Relaxed structures from a DFT study of the aqueous cleavage of the B-O bond of B(OH)2-OSi(OH)3 (a cluster model of borosilicate glass) by F⁻; 3 further explicit waters

They can include metastable forms and fragments. Learned potentials proposed many of the starting structures.

The reactants' complex (1 B, 1 F, 11 H, 9 O and 1 Si atoms, charge -1, singlet), relaxed in B3LYP-D4 in a continuum of water:
23
pbc="F F F"
O -0.902 2.02 -0.595
Si 0.381 2.057 0.4
O 0.408 3.599 0.95
O 1.805 1.717 -0.309
O 0.137 1.045 1.67
B -0.011 -0.269 2.032
O -0.732 -0.581 3.162
O 0.504 -1.327 1.338
F 2.103 -0.788 -0.552
O -1.737 -2.367 -0.041
O 0.931 -0.965 -2.86
O -1.51 -0.239 -1.834
H -1.142 1.158 -1.049
H 1.157 3.876 1.498
H 2.007 0.739 -0.438
H -1.106 0.203 3.59
H 1.13 -1.104 0.578
H -0.959 -2.116 0.503
H -2.487 -2.34 0.572
H 0.96 -1.886 -3.159
H 1.421 -0.954 -1.991
H -0.667 -0.516 -2.272
H -1.691 -0.964 -1.191

The products' complex (1 B, 1 F, 11 H, 9 O and 1 Si atoms, charge -1, singlet), relaxed in B3LYP-D4 in a continuum of water:
23
pbc="F F F"
O 0.817 -0.346 2.558
Si 0.743 0.129 1.01
O 2.284 0.395 0.524
O 0.051 -1.06 0.094
O -0.157 1.496 0.878
B 0.671 1.185 -2.524
O 0.032 2.223 -1.711
O 2.06 1 -2.093
F 0.653 1.587 -3.917
O -2.248 -2.18 1.107
O -0.066 -0.077 -2.38
O -1.433 -1.394 3.599
H 0.004 -0.728 2.988
H 2.339 0.637 -0.44
H -0.053 -0.793 -0.865
H 0.488 3.072 -1.805
H 2.512 0.343 -2.642
H -3.002 -1.663 0.783
H -1.458 -1.786 0.662
H -0.167 1.865 -0.047
H -0.981 0.016 -2.681
H -1.828 -1.742 2.759
H -1.26 -2.178 4.143

An intermediate (1 B, 1 F, 11 H, 9 O and 1 Si atoms, charge -1, singlet), relaxed in B3LYP-D4 in a continuum of water:
23
pbc="F F F"
O 0.671 2.766 -0.304
Si 0.108 1.408 0.418
O -0.885 1.97 1.584
O 1.359 0.545 1.07
O -0.674 0.432 -0.617
B -0.248 -0.773 -1.306
O 0.502 -1.626 -0.352
O 0.543 -0.413 -2.486
F -1.426 -1.497 -1.731
O -1.084 -2.299 1.754
O -2.053 -0.044 2.949
O 1.824 1.956 -2.636
H 1.133 2.601 -1.165
H -1.329 1.271 2.134
H 1.38 1.067 -2.657
H 0.941 -2.372 -0.786
H 0.88 -1.187 -2.959
H -0.543 -2.82 2.367
H -0.481 -2.091 0.993
H -1.772 -0.073 3.876
H -1.689 -0.873 2.542
H 1.487 2.426 -3.414
H 1.356 -0.376 0.725

An intermediate (1 B, 1 F, 11 H, 9 O and 1 Si atoms, charge -1, singlet), relaxed in B3LYP-D4 in a continuum of water:
23
pbc="F F F"
O -1.186 0.592 -2.628
Si -0.792 0.945 -1.069
O -1.866 0.352 -0.082
O -0.427 2.539 -0.947
O 0.743 0.196 -0.804
B 1.841 0.544 0.299
O 1.798 1.985 0.424
O 1.61 -0.205 1.481
F 3.052 0.11 -0.304
O 0.525 -2.34 -1.167
O -1.922 -2.304 -0.02
O -0.974 0.261 2.416
H -0.608 0.936 -3.326
H -1.956 -1.299 -0.013
H -1.099 1.134 2.817
H 1.86 2.254 1.35
H 0.737 -0.006 1.887
H 0.728 -0.818 -0.967
H 1.177 -2.824 -0.638
H -0.35 -2.485 -0.712
H -1.912 -2.563 0.914
H -1.37 0.335 1.497
H 0.393 2.664 -0.409
